Relaxed point defects in Lu2BeS4 (Pnma)

Each is one defect in a periodic cell, named by the atoms that it adds and removes. Nearby atoms may have rearranged, and its site needn't be the most stable one. Unless it was free, the lattice is the bulk crystal's, which may come from another functional.

One S vacancy (Be8Lu16S31, charge +2), loosely relaxed in r2SCAN:
55
Lattice="0 7.6545 -5.9997 0 7.6545 5.9997 13.0636 0 0" pbc="T T T"
Lu 0.003 7.656 -5.987
S 7.688 5.807 -4.448
S 10.911 7.854 -4.41
S 0.847 9.563 -4.387
Be 11.888 9.566 -3.562
Lu 10.03 5.703 -3.048
Lu 6.509 11.492 -2.919
Lu 6.799 7.662 -2.805
Lu 2.947 9.67 -2.841
Be 1.193 5.714 -2.455
S 12.27 5.745 -1.654
S 2.175 4.042 -1.556
S 2.203 7.438 -1.633
S 5.306 9.492 -1.584
S 1.986 11.684 -1.628
S 11.911 1.905 -1.461
S 11.879 9.598 -1.469
S 8.662 3.993 -1.441
S 5.708 5.755 -1.405
S 8.664 11.683 -1.397
S 8.807 7.361 -1.314
S 5.679 13.438 -1.315
Be 7.697 5.656 -0.537
Be 7.711 13.412 -0.548
Lu 9.629 1.881 -0.064
Lu 3.357 13.163 -0.115
Lu 13.057 3.836 -0.002
Lu 3.446 5.763 0.048
Lu 0.001 7.68 -0.031
Lu 9.624 9.564 -0.015
Lu 12.94 11.509 0.059
Be 5.654 2.445 0.352
Be 5.335 9.509 0.547
S 7.332 9.545 1.328
S 7.305 1.878 1.386
S 4.335 3.544 1.432
S 4.364 11.236 1.389
S 1.241 13.399 1.45
S 7.651 5.683 1.542
S 1.168 5.777 1.461
S 4.358 7.852 1.461
S 10.901 3.602 1.558
S 10.93 7.841 1.571
S 0.819 9.592 1.605
S 10.863 11.231 1.627
Be 11.908 9.518 2.458
Lu 9.975 5.718 2.931
Lu 6.543 11.494 2.932
Lu 6.55 7.645 2.984
Lu 3.03 9.579 3.047
Be 1.079 5.849 3.53
S 12.199 5.778 4.388
S 2.189 7.438 4.47
S 5.359 9.582 4.452
S 8.683 7.433 4.556

One S vacancy (Be8Lu16S31, charge -2), loosely relaxed in r2SCAN:
55
Lattice="0 7.6545 -5.9997 0 7.6545 5.9997 13.0636 0 0" pbc="T T T"
S 4.418 7.808 -4.586
S 7.718 5.778 -4.493
S 10.902 7.837 -4.393
S 0.841 9.572 -4.385
Be 11.895 9.567 -3.565
Lu 6.714 7.92 -3.164
Lu 6.711 11.22 -3.165
Lu 6.506 3.873 -3
Lu 9.961 5.683 -3.044
Lu 3.194 9.571 -3.018
Be 1.16 5.757 -2.438
S 2.141 4.041 -1.562
S 12.23 5.74 -1.618
S 2.139 7.465 -1.582
S 2.144 11.675 -1.583
S 5.404 1.915 -1.484
S 5.724 5.885 -1.466
S 5.365 9.571 -1.523
S 11.919 9.569 -1.476
S 5.727 13.259 -1.465
S 11.738 1.914 -1.401
S 8.634 3.978 -1.41
S 8.739 7.359 -1.409
S 8.734 11.776 -1.405
Be 7.675 5.728 -0.595
Be 7.675 13.412 -0.595
Lu 9.555 9.564 -0.188
Lu 13.024 0.024 0.003
Lu 13.02 3.808 0.003
Lu 3.502 5.758 -0.002
Lu 0.002 7.661 0.014
Lu 0.006 11.477 0.014
Lu 3.5 13.391 -0.004
Lu 9.356 1.909 0.215
Be 5.386 9.571 0.572
Be 5.41 1.916 0.691
S 4.419 3.678 1.415
S 4.359 7.88 1.44
S 7.362 9.568 1.384
S 4.359 11.26 1.436
S 1.182 5.735 1.463
S 7.713 5.706 1.507
S 1.184 13.406 1.463
S 10.894 3.642 1.605
S 10.893 7.891 1.557
S 10.891 11.247 1.55
S 0.813 9.569 1.679
Be 11.847 9.57 2.476
Lu 9.96 5.792 2.952
Lu 6.507 7.614 2.999
Lu 3.097 9.57 3.103
Be 1.158 5.728 3.561
S 12.228 5.741 4.383
S 2.136 7.444 4.432
S 8.637 7.505 4.585

One S vacancy (Be8Lu16S31, charge +1, atomic moments summing to 0.3 μB), loosely relaxed in r2SCAN:
55
Lattice="0 7.6545 -5.9997 0 7.6545 5.9997 13.0636 0 0" pbc="T T T"
Lu 0.004 7.656 -5.995
S 7.675 5.763 -4.464
S 10.912 7.861 -4.426
S 0.849 9.566 -4.381
Be 11.899 9.563 -3.569
Lu 9.987 5.734 -3.054
Lu 6.563 7.65 -2.952
Lu 3.068 9.575 -2.937
Lu 6.523 11.487 -2.941
Be 1.173 5.722 -2.444
S 2.164 4.038 -1.56
S 12.241 5.739 -1.643
S 2.174 7.434 -1.608
S 2.125 11.669 -1.591
S 11.905 1.907 -1.474
S 5.338 9.542 -1.534
S 11.89 9.573 -1.477
S 8.676 4.032 -1.428
S 5.686 5.735 -1.383
S 8.677 7.438 -1.422
S 8.68 11.694 -1.413
S 5.69 13.427 -1.339
Be 7.684 5.717 -0.561
Be 7.706 13.405 -0.555
Lu 9.625 1.901 -0.066
Lu 13.061 3.829 -0.002
Lu 0.001 7.658 -0.015
Lu 9.614 9.565 -0.042
Lu 13.003 11.489 0.013
Lu 3.414 13.285 -0.001
Lu 3.444 5.764 0.053
Be 5.53 2.22 0.471
Be 5.356 9.543 0.571
S 7.34 1.903 1.386
S 4.364 3.599 1.436
S 7.352 9.564 1.365
S 4.373 11.249 1.428
S 7.674 5.711 1.53
S 1.171 5.753 1.476
S 4.369 7.862 1.453
S 1.197 13.392 1.462
S 10.907 3.608 1.564
S 10.914 7.855 1.561
S 0.819 9.578 1.609
S 10.885 11.261 1.587
Be 11.896 9.549 2.437
Lu 9.98 5.729 2.937
Lu 6.547 7.65 2.992
Lu 6.535 11.484 2.987
Lu 3.04 9.569 3.051
Be 1.146 5.774 3.56
S 12.231 5.754 4.373
S 2.184 7.434 4.464
S 5.346 9.555 4.483
S 8.689 7.44 4.564

One S vacancy (Be8Lu16S31, charge -1, atomic moments summing to 0.5 μB), relaxed in r2SCAN:
55
Lattice="0 7.6545 -5.9997 0 7.6545 5.9997 13.0636 0 0" pbc="T T T"
S 4.409 7.842 -4.592
S 7.716 5.766 -4.496
S 10.892 7.853 -4.404
S 0.825 9.571 -4.386
Be 11.89 9.568 -3.56
Lu 6.663 7.852 -3.147
Lu 6.662 11.287 -3.146
Lu 6.508 3.867 -3.004
Lu 9.974 5.707 -3.045
Lu 3.138 9.572 -2.999
Be 1.163 5.751 -2.434
S 2.142 4.039 -1.557
S 12.229 5.748 -1.619
S 2.15 7.455 -1.577
S 2.155 11.686 -1.575
S 5.419 1.917 -1.491
S 5.714 5.869 -1.46
S 5.369 9.57 -1.537
S 11.915 9.569 -1.469
S 5.715 13.273 -1.458
S 11.756 1.914 -1.413
S 8.644 4.011 -1.413
S 8.722 7.411 -1.431
S 8.717 11.726 -1.428
Be 7.674 5.755 -0.596
Be 7.674 13.384 -0.596
Lu 9.588 9.566 -0.108
Lu 13.027 0.007 0.004
Lu 13.025 3.823 0.002
Lu 3.492 5.747 0.023
Lu 0.013 7.658 0.013
Lu 0.015 11.481 0.014
Lu 3.492 13.4 0.025
Lu 9.398 1.909 0.136
Be 5.375 9.571 0.56
Be 5.441 1.916 0.657
S 4.412 3.644 1.406
S 4.361 7.879 1.437
S 7.356 9.569 1.381
S 4.362 11.26 1.435
S 1.178 5.736 1.469
S 7.714 5.718 1.503
S 1.178 13.404 1.469
S 10.886 3.628 1.592
S 10.907 7.88 1.567
S 10.904 11.257 1.564
S 0.821 9.57 1.671
Be 11.866 9.569 2.473
Lu 9.975 5.767 2.952
Lu 6.509 7.62 2.996
Lu 3.1 9.57 3.102
Be 1.162 5.734 3.566
S 12.229 5.733 4.382
S 2.138 7.445 4.44
S 8.648 7.471 4.583

One S vacancy (Be8Lu16S31, charge -3, atomic moments summing to 0.5 μB), relaxed in r2SCAN:
55
Lattice="0 7.6545 -5.9997 0 7.6545 5.9997 13.0636 0 0" pbc="T T T"
S 4.435 7.801 -4.594
S 7.716 5.772 -4.498
S 10.899 7.838 -4.389
S 0.846 9.571 -4.391
Be 11.902 9.567 -3.57
Lu 6.709 7.925 -3.16
Lu 6.71 11.216 -3.161
Lu 6.484 3.868 -3.011
Lu 9.932 5.675 -3.039
Lu 3.244 9.57 -3.027
Be 1.156 5.755 -2.44
S 2.127 4.033 -1.567
S 12.228 5.753 -1.616
S 2.145 7.46 -1.591
S 2.15 11.679 -1.59
S 5.432 1.917 -1.462
S 5.714 5.871 -1.459
S 5.369 9.572 -1.501
S 11.925 9.567 -1.476
S 5.715 13.271 -1.455
S 11.74 1.914 -1.403
S 8.615 3.971 -1.414
S 8.732 7.357 -1.407
S 8.728 11.781 -1.403
Be 7.668 5.72 -0.599
Be 7.668 13.42 -0.597
Lu 9.54 9.566 -0.21
Lu 13.013 0.026 -0.006
Lu 13.01 3.804 -0.005
Lu 3.519 5.739 -0.014
Lu 0.023 7.665 0.023
Lu 0.024 11.473 0.021
Lu 3.518 13.403 -0.014
Lu 9.307 1.911 0.237
Be 5.37 9.571 0.597
Be 5.461 1.916 0.725
S 4.437 3.683 1.406
S 4.338 7.865 1.431
S 7.364 9.569 1.383
S 4.339 11.274 1.428
S 1.184 5.728 1.459
S 7.713 5.715 1.498
S 10.89 7.898 1.548
S 10.888 11.242 1.543
S 1.184 13.412 1.459
S 10.892 3.642 1.609
S 0.824 9.571 1.69
Be 11.856 9.571 2.475
Lu 9.932 5.801 2.957
Lu 6.486 7.619 2.991
Lu 3.174 9.571 3.108
Be 1.155 5.729 3.56
S 12.227 5.729 4.384
S 2.125 7.45 4.429
S 8.621 7.511 4.584

One Lu vacancy (Be8Lu15S32, charge -3), loosely relaxed in r2SCAN:
55
Lattice="0 7.6545 -5.9997 0 7.6545 5.9997 13.0636 0 0" pbc="T T T"
Lu 0.031 7.71 -5.917
S 4.413 7.822 -4.645
S 1.134 5.732 -4.489
S 7.715 5.734 -4.481
S 10.878 7.865 -4.427
S 0.826 9.574 -4.328
Be 11.941 9.571 -3.601
Lu 9.984 5.73 -3.055
Lu 6.511 3.854 -3.002
Lu 6.411 7.69 -3.028
Be 1.164 5.746 -2.371
S 2.12 3.976 -1.561
S 12.197 5.698 -1.583
S 2.16 7.372 -1.566
S 2.161 11.772 -1.57
S 11.88 1.916 -1.483
S 8.69 7.431 -1.451
S 5.505 9.571 -1.491
S 11.892 9.571 -1.488
S 8.671 4.039 -1.43
S 5.697 5.755 -1.386
S 8.687 11.708 -1.447
S 5.699 13.387 -1.388
Be 7.68 5.76 -0.572
Be 7.682 13.382 -0.574
Lu 0.092 7.644 -0.076
Lu 9.616 9.563 -0.088
Lu 0.094 11.501 -0.078
Lu 9.598 1.914 -0.047
Lu 0.032 3.779 0.083
Lu 3.418 5.71 0.057
Lu 3.418 13.432 0.057
Be 5.439 9.573 0.534
Be 5.294 1.919 0.596
S 7.366 1.913 1.362
S 4.417 3.671 1.357
S 4.396 7.871 1.419
S 7.419 9.571 1.444
S 4.401 11.271 1.416
S 1.133 5.758 1.508
S 7.714 5.753 1.521
S 10.926 7.868 1.54
S 10.922 11.271 1.534
S 10.876 3.623 1.572
S 0.827 9.574 1.596
Be 11.897 9.57 2.412
Lu 9.982 5.748 2.945
Lu 6.413 3.791 2.972
Lu 6.511 7.636 2.997
Lu 3.079 9.574 3.027
Be 1.164 5.744 3.627
S 12.196 5.787 4.412
S 2.118 7.512 4.437
S 5.364 9.573 4.456
S 8.677 7.449 4.566

One Lu vacancy (Be8Lu15S32, charge -2, atomic moments summing to 0.7 μB), loosely relaxed in r2SCAN:
55
Lattice="0 7.6545 -5.9997 0 7.6545 5.9997 13.0636 0 0" pbc="T T T"
Lu 0.024 7.711 -5.918
S 4.406 7.823 -4.602
S 7.699 5.739 -4.473
S 10.874 7.861 -4.427
S 0.827 9.57 -4.33
Be 11.938 9.569 -3.607
Lu 9.99 5.72 -3.062
Lu 6.514 3.835 -3.005
Lu 6.478 7.694 -2.991
Lu 6.476 11.451 -2.988
Be 1.166 5.725 -2.38
S 2.131 3.982 -1.553
S 12.207 5.694 -1.598
S 2.162 7.377 -1.602
S 2.165 11.769 -1.595
S 11.884 1.916 -1.483
S 5.504 9.571 -1.5
S 11.88 9.57 -1.495
S 8.67 4.03 -1.437
S 5.698 5.743 -1.377
S 8.701 7.417 -1.439
S 8.697 11.721 -1.433
S 5.698 13.404 -1.372
Be 7.688 5.741 -0.569
Be 7.69 13.399 -0.567
Lu 9.608 1.912 -0.055
Lu 0.06 7.655 -0.08
Lu 9.618 9.564 -0.084
Lu 0.059 11.488 -0.082
Lu 3.41 5.745 0.031
Lu 3.406 13.41 0.034
Lu 0.024 3.776 0.084
Be 5.404 9.571 0.544
Be 5.295 1.921 0.612
S 7.354 1.917 1.36
S 4.41 3.674 1.396
S 4.387 7.871 1.416
S 7.399 9.568 1.413
S 4.39 11.272 1.411
S 7.697 5.747 1.526
S 1.145 5.77 1.492
S 10.925 7.87 1.539
S 10.921 11.268 1.534
S 1.143 13.372 1.492
S 10.87 3.623 1.569
S 0.83 9.573 1.592
Be 11.902 9.57 2.414
Lu 9.988 5.755 2.939
Lu 6.514 7.652 2.996
Lu 3.073 9.574 3.031
Be 1.165 5.763 3.62
S 12.206 5.791 4.401
S 2.126 7.508 4.443
S 5.353 9.572 4.478
S 8.675 7.455 4.56

One Be vacancy (Be7Lu16S32, charge -2), loosely relaxed in r2SCAN:
55
Lattice="0 7.6545 -5.9997 0 7.6545 5.9997 13.0636 0 0" pbc="T T T"
S 4.284 7.678 -4.432
S 10.948 7.845 -4.433
S 0.836 9.569 -4.399
S 7.589 9.571 -4.442
Be 11.911 9.566 -3.58
Lu 6.494 7.669 -3.087
Lu 6.484 3.783 -2.964
Lu 9.967 5.736 -3.05
Lu 3.154 9.57 -3.038
Be 1.159 5.777 -2.432
S 2.149 4.058 -1.595
S 12.216 5.736 -1.622
S 2.105 7.477 -1.554
S 2.118 11.66 -1.553
S 11.909 1.912 -1.479
S 5.374 9.571 -1.544
S 11.891 9.568 -1.485
S 8.693 4.026 -1.433
S 5.714 5.751 -1.371
S 8.683 7.419 -1.436
S 8.679 11.713 -1.434
S 5.715 13.385 -1.37
Be 7.692 5.728 -0.569
Be 7.692 13.403 -0.569
Lu 9.584 9.564 -0.098
Lu 9.585 1.908 -0.012
Lu 0.014 3.83 -0.017
Lu 13.059 7.648 0
Lu -0.001 11.486 -0.001
Lu 3.466 5.732 0.058
Lu 3.46 13.421 0.065
Be 5.368 9.57 0.54
S 7.368 9.568 1.349
S 4.372 7.872 1.394
S 4.373 11.267 1.391
S 1.129 5.746 1.47
S 7.71 5.769 1.52
S 1.125 13.389 1.471
S 7.714 13.364 1.52
S 10.941 3.633 1.564
S 4.288 3.813 1.563
S 10.894 7.877 1.562
S 0.828 9.568 1.619
S 10.892 11.259 1.558
Be 11.899 9.568 2.427
Lu 6.494 3.815 2.913
Lu 9.966 5.74 2.951
Lu 6.484 7.701 3.038
Lu 3.157 9.571 3.069
Be 1.162 5.703 3.566
S 12.218 5.739 4.376
S 2.144 7.426 4.398
S 5.358 9.57 4.449
S 8.693 7.453 4.566
Lu 0.015 7.649 5.983

One Be vacancy (Be7Lu16S32, charge -1, atomic moments summing to 0.7 μB), loosely relaxed in r2SCAN:
55
Lattice="0 7.6545 -5.9997 0 7.6545 5.9997 13.0636 0 0" pbc="T T T"
S 7.703 5.721 -4.468
S 7.512 9.569 -4.491
S 4.296 7.679 -4.416
S 10.931 7.853 -4.437
S 0.839 9.569 -4.391
Be 11.904 9.567 -3.585
Lu 9.975 5.735 -3.058
Lu 6.542 7.67 -3.035
Lu 3.114 9.567 -2.987
Be 1.155 5.745 -2.447
S 2.15 4.05 -1.585
S 12.225 5.738 -1.63
S 2.122 7.456 -1.595
S 2.133 11.681 -1.594
S 11.901 1.913 -1.483
S 5.364 9.569 -1.538
S 11.889 9.567 -1.491
S 8.69 4.029 -1.437
S 5.708 5.741 -1.364
S 8.694 7.416 -1.421
S 8.692 11.719 -1.416
S 5.709 13.399 -1.365
Be 7.698 5.723 -0.559
Be 7.697 13.413 -0.559
Lu 9.594 9.563 -0.083
Lu 9.583 1.907 -0.037
Lu 0.001 3.824 -0.015
Lu 3.451 5.755 0.036
Lu 13.048 7.658 -0.007
Lu 13.052 11.477 -0.009
Lu 3.451 13.388 0.04
Be 5.361 9.569 0.548
S 7.368 9.567 1.341
S 4.367 7.87 1.398
S 4.371 11.268 1.397
S 1.137 5.754 1.457
S 7.702 5.761 1.531
S 1.136 13.382 1.457
S 10.926 3.626 1.559
S 4.299 3.806 1.583
S 10.906 7.876 1.563
S 0.843 9.569 1.605
S 10.903 11.261 1.557
Be 11.915 9.569 2.424
Lu 9.976 5.741 2.942
Lu 6.547 3.814 2.969
Lu 6.49 7.712 3.032
Lu 6.492 11.427 3.03
Lu 3.148 9.571 3.071
Be 1.158 5.738 3.553
S 12.227 5.739 4.368
S 2.147 7.433 4.412
S 5.343 9.57 4.466
S 8.691 7.451 4.559
Lu 0.001 7.657 5.984

One interstitial S atom (Be8Lu16S33, charge -2), relaxed in r2SCAN:
57
Lattice="0 7.6545 -5.9997 0 7.6545 5.9997 13.0636 0 0" pbc="T T T"
S 4.521 7.738 -4.593
S 10.851 7.795 -4.455
S 7.717 5.721 -4.433
S 0.398 9.537 -4.006
Lu 2.934 9.537 -3.386
Be 11.559 9.534 -3.415
Lu 10.024 5.732 -3.003
Lu 6.555 7.654 -2.933
Lu 6.552 11.426 -2.939
Be 1.158 5.936 -2.485
S 2.244 4.339 -1.8
S 12.264 5.679 -1.593
S 2.109 7.601 -1.559
S 5.269 9.541 -1.569
S 2.116 11.469 -1.559
S 11.884 1.879 -1.465
S 8.667 4.003 -1.425
S 8.709 7.403 -1.364
S 8.701 11.668 -1.362
S 5.73 13.356 -1.351
S 5.729 5.727 -1.347
S 11.743 9.533 -1.33
Be 7.715 5.693 -0.525
Be 7.714 13.383 -0.525
S 2.26 1.879 -0.112
Lu 0.282 0.13 -0.032
Lu 9.647 1.878 -0.037
Lu 0.279 3.632 -0.034
Lu 3.445 5.817 0.005
Lu 13.037 7.6 0.028
Lu 13.042 11.467 0.028
Lu 3.45 13.26 0.009
Lu 9.562 9.532 0.08
Be 5.263 9.54 0.542
Be 5.452 1.887 0.584
S 7.423 1.885 1.44
S 4.521 3.683 1.403
S 1.178 5.636 1.421
S 7.282 9.54 1.374
S 1.178 13.433 1.422
S 10.849 3.62 1.544
S 4.327 7.872 1.486
S 4.328 11.203 1.484
S 7.72 5.702 1.567
S 10.905 7.823 1.637
S 10.903 11.243 1.635
S 0.835 9.533 1.664
Be 11.927 9.53 2.464
Lu 10.024 5.674 3.003
Lu 6.504 7.608 2.991
Lu 6.506 11.471 2.996
Lu 3.009 9.535 3.346
Be 1.159 5.474 3.512
S 2.24 7.074 4.194
S 12.264 5.732 4.408
S 5.47 9.54 4.498
S 8.673 7.416 4.57

One interstitial S atom (Be8Lu16S33, charge -1, atomic moments summing to 0.7 μB), loosely relaxed in r2SCAN:
57
Lattice="0 7.6545 -5.9997 0 7.6545 5.9997 13.0636 0 0" pbc="T T T"
S 4.508 7.746 -4.559
S 7.732 5.726 -4.442
S 10.88 7.84 -4.412
S 0.523 9.599 -4.027
Be 11.64 9.597 -3.433
Lu 3.009 9.505 -3.19
Lu 6.54 3.821 -2.995
Lu 10.028 5.731 -3.009
Lu 6.513 11.445 -2.965
Lu 6.575 7.649 -2.938
Be 1.166 5.911 -2.458
S 2.258 4.299 -1.747
S 12.269 5.677 -1.59
S 5.289 9.541 -1.553
S 11.842 1.873 -1.467
S 2.115 7.571 -1.519
S 2.131 11.544 -1.541
S 8.685 4.016 -1.421
S 8.717 7.409 -1.372
S 11.776 9.544 -1.351
S 8.674 11.655 -1.393
S 5.723 5.729 -1.349
S 5.719 13.362 -1.349
Be 7.711 5.702 -0.534
Be 7.712 13.375 -0.537
S 2.198 1.606 -0.308
Lu 0.224 3.638 -0.081
Lu 0.123 0.079 0.009
Lu 9.624 1.891 -0.03
Lu 3.456 5.813 0.043
Lu 13.022 7.606 0.043
Lu 9.574 9.543 0.043
Lu 13.046 11.452 0.043
Lu 3.466 13.283 0.058
Be 5.429 1.867 0.578
Be 5.312 9.54 0.551
S 7.4 1.897 1.428
S 4.427 3.617 1.393
S 1.163 5.637 1.439
S 7.314 9.54 1.376
S 1.176 13.429 1.445
S 10.877 3.643 1.528
S 4.358 7.872 1.47
S 4.372 11.226 1.464
S 7.689 5.708 1.556
S 10.889 7.831 1.629
S 10.898 11.25 1.623
S 0.827 9.531 1.677
Be 11.902 9.536 2.462
Lu 9.987 5.682 2.979
Lu 6.523 7.625 3.017
Lu 3.055 9.568 3.205
Be 1.087 5.483 3.521
S 2.284 7.13 4.2
S 12.239 5.72 4.416
S 5.452 9.553 4.493
S 8.682 7.415 4.58

One interstitial Lu atom (Be8Lu17S32, charge +3), loosely relaxed in r2SCAN:
57
Lattice="0 7.6545 -5.9997 0 7.6545 5.9997 13.0636 0 0" pbc="T T T"
Lu 0.042 7.648 -5.986
S 4.34 7.873 -4.583
S 7.614 5.724 -4.487
S 10.912 7.922 -4.417
S 0.819 9.556 -4.327
Be 11.95 9.53 -3.502
Lu 9.958 5.724 -3.36
Lu 6.444 7.653 -3.052
Lu 6.488 11.446 -2.999
Lu 3.093 9.582 -2.922
Be 1.272 5.726 -2.459
S 2.18 4.043 -1.584
S 12.13 5.722 -1.598
S 2.176 7.411 -1.589
S 2.159 11.678 -1.554
S 8.703 4.077 -1.451
S 8.701 7.369 -1.45
S 5.378 9.544 -1.522
S 11.876 1.897 -1.442
S 5.609 5.729 -1.425
S 11.876 9.549 -1.442
S 8.594 11.645 -1.355
S 5.643 13.381 -1.425
Be 7.45 5.735 -0.593
Be 7.564 13.375 -0.554
Lu 9.579 1.869 -0.044
Lu 0.136 3.761 -0.003
Lu 0.135 7.686 -0.008
Lu 9.582 9.572 -0.039
Lu 0.043 11.45 0.021
Lu 3.443 5.733 0.115
Lu 10.126 5.717 0.061
Lu 3.44 13.386 0.073
Be 5.357 1.903 0.563
Be 5.361 9.551 0.564
S 7.364 1.91 1.382
S 4.375 3.603 1.423
S 4.376 7.851 1.429
S 7.364 9.537 1.391
S 4.348 11.236 1.416
S 1.15 5.725 1.479
S 7.793 5.722 1.515
S 1.133 13.381 1.496
S 10.908 3.723 1.58
S 10.91 7.718 1.575
S 10.908 11.181 1.582
S 0.82 9.542 1.675
Be 11.952 9.574 2.498
Lu 6.488 7.656 3.005
Lu 6.448 11.453 2.956
Lu 3.092 9.531 3.078
Lu 9.971 5.719 3.346
Be 1.206 5.725 3.574
S 12.275 5.721 4.437
S 2.154 7.429 4.44
S 5.379 9.561 4.478
S 8.6 7.452 4.644

One interstitial Lu atom (Be8Lu17S32, charge +2, atomic moments summing to 0.6 μB), loosely relaxed in r2SCAN:
57
Lattice="0 7.6545 -5.9997 0 7.6545 5.9997 13.0636 0 0" pbc="T T T"
Lu 0.034 7.653 -5.986
S 4.348 7.872 -4.581
S 10.913 7.891 -4.414
S 0.83 9.556 -4.34
Be 11.95 9.515 -3.528
Lu 9.96 5.725 -3.219
Lu 6.471 7.658 -3.052
Lu 6.508 11.447 -2.992
Lu 3.086 9.58 -2.927
Be 1.262 5.725 -2.436
S 2.181 4.036 -1.572
S 12.163 5.724 -1.587
S 2.176 7.416 -1.577
S 2.16 11.68 -1.553
S 11.879 1.893 -1.458
S 5.593 5.727 -1.45
S 5.367 9.546 -1.524
S 11.878 9.554 -1.457
S 8.652 4.052 -1.427
S 8.654 7.396 -1.429
S 8.609 11.646 -1.36
S 5.651 13.381 -1.417
Be 7.43 5.726 -0.588
Be 7.594 13.378 -0.556
Lu 9.606 1.872 -0.038
Lu 0.098 3.767 -0.01
Lu 0.099 7.682 -0.005
Lu 9.606 9.57 -0.034
Lu 0.035 11.449 0.016
Lu 3.442 5.733 0.113
Lu 10.105 5.72 0.073
Lu 3.443 13.384 0.072
Be 5.365 1.904 0.563
Be 5.365 9.548 0.563
S 7.369 1.912 1.38
S 4.38 3.601 1.429
S 4.376 7.853 1.435
S 7.369 9.536 1.382
S 4.353 11.235 1.417
S 1.148 5.723 1.481
S 7.736 5.724 1.509
S 1.141 13.379 1.5
S 7.643 13.377 1.513
S 10.916 3.685 1.574
S 10.919 7.759 1.577
S 10.91 11.211 1.584
S 0.831 9.55 1.661
Be 11.949 9.586 2.47
Lu 6.507 7.657 3.006
Lu 6.471 11.445 2.953
Lu 3.086 9.533 3.075
Lu 9.967 5.716 3.241
Be 1.194 5.724 3.578
S 12.269 5.721 4.426
S 2.155 7.425 4.442
S 5.368 9.557 4.476
S 8.615 7.452 4.633

One interstitial Be atom (Be9Lu16S32, charge +1, atomic moments summing to 0.5 μB), relaxed in r2SCAN:
57
Lattice="0 7.6545 -5.9997 0 7.6545 5.9997 13.0636 0 0" pbc="T T T"
Be 8.621 7.624 -5.156
S 4.379 7.841 -4.56
S 7.751 5.825 -4.521
S 10.719 7.845 -4.498
S 0.75 9.508 -4.327
Be 11.829 9.618 -3.544
Lu 6.465 3.826 -2.978
Lu 10.064 5.71 -2.979
Lu 3.064 9.568 -2.955
Lu 6.573 11.427 -3.04
Lu 6.445 7.7 -2.896
Be 1.203 5.744 -2.438
S 2.197 4.05 -1.556
S 12.273 5.726 -1.611
S 2.174 7.442 -1.562
S 2.148 11.686 -1.574
S 12.027 1.932 -1.514
S 8.62 4.11 -1.466
S 11.858 9.548 -1.472
S 5.347 9.612 -1.5
S 5.688 5.748 -1.353
S 8.678 7.463 -1.441
S 8.701 11.683 -1.446
S 5.695 13.34 -1.416
Be 7.679 5.808 -0.553
Be 7.641 13.295 -0.629
Lu 9.768 2.138 -0.216
Lu 0.071 3.824 0.019
Lu 0.013 7.647 -0.002
Lu 9.607 9.557 -0.029
Lu 13.051 11.483 -0.012
Lu 13.021 15.292 -0.006
Lu 3.457 5.751 0.089
Lu 3.422 13.39 0.051
Be 5.37 1.846 0.565
Be 5.367 9.584 0.595
S 7.478 1.739 1.333
S 4.434 3.573 1.407
S 4.382 7.878 1.45
S 7.366 9.591 1.409
S 4.368 11.28 1.439
S 1.187 5.742 1.491
S 7.708 5.742 1.538
S 1.155 13.386 1.472
S 10.937 3.667 1.561
S 10.917 7.877 1.587
S 0.849 9.575 1.581
S 10.905 11.274 1.575
Be 11.937 9.583 2.401
Lu 9.998 5.753 2.95
Lu 6.515 7.647 2.999
Lu 3.049 9.565 3.067
Be 1.171 5.742 3.579
S 12.221 5.736 4.374
S 2.138 7.444 4.453
S 5.366 9.557 4.476
S 8.686 7.479 4.66

S in place of one Lu atom (Be8Lu15S33, charge +1), loosely relaxed in r2SCAN:
56
Lattice="0 7.6545 -5.9997 0 7.6545 5.9997 13.0636 0 0" pbc="T T T"
S 0.001 7.639 -5.963
S 1.053 5.899 -4.601
S 4.376 7.864 -4.56
S 7.703 5.744 -4.47
S 11.09 7.791 -4.535
S 0.825 9.399 -4.504
Be 11.944 9.534 -3.586
Lu 9.986 5.696 -3.069
Lu 6.517 3.832 -2.996
Lu 6.531 7.652 -2.99
Lu 3.08 9.576 -2.956
Be 1.091 5.86 -2.438
S 2.127 4.135 -1.647
S 12.204 5.737 -1.598
S 2.129 7.486 -1.554
S 2.099 11.715 -1.58
S 8.726 7.443 -1.467
S 5.337 9.572 -1.522
S 11.898 9.583 -1.488
S 11.977 1.782 -1.396
S 8.7 4.021 -1.429
S 8.682 11.698 -1.41
S 5.673 13.403 -1.375
S 5.717 5.747 -1.343
Be 7.727 5.741 -0.565
Be 7.684 13.403 -0.56
Lu 9.626 1.902 -0.046
Lu 0.026 3.812 -0.014
Lu 13.045 7.659 0.016
Lu 9.599 9.553 -0.044
Lu 13.017 11.489 0.011
Lu 3.446 5.765 0.058
Lu 3.437 13.417 0.052
Be 5.371 1.911 0.571
Be 5.321 9.581 0.576
S 7.382 1.91 1.385
S 4.371 3.618 1.421
S 7.328 9.569 1.361
S 4.338 11.297 1.439
S 1.149 5.727 1.507
S 7.721 5.747 1.532
S 4.326 7.878 1.476
S 10.958 3.598 1.601
S 10.908 7.84 1.582
S 0.838 9.587 1.62
S 10.918 11.199 1.646
Be 11.942 9.48 2.472
Lu 6.531 3.832 3
Lu 9.976 5.742 2.974
Lu 6.524 7.656 2.996
Lu 3.054 9.618 3.083
Be 1.117 5.788 3.608
S 12.229 5.91 4.527
S 1.989 7.512 4.549
S 5.348 9.566 4.481
S 8.675 7.451 4.575
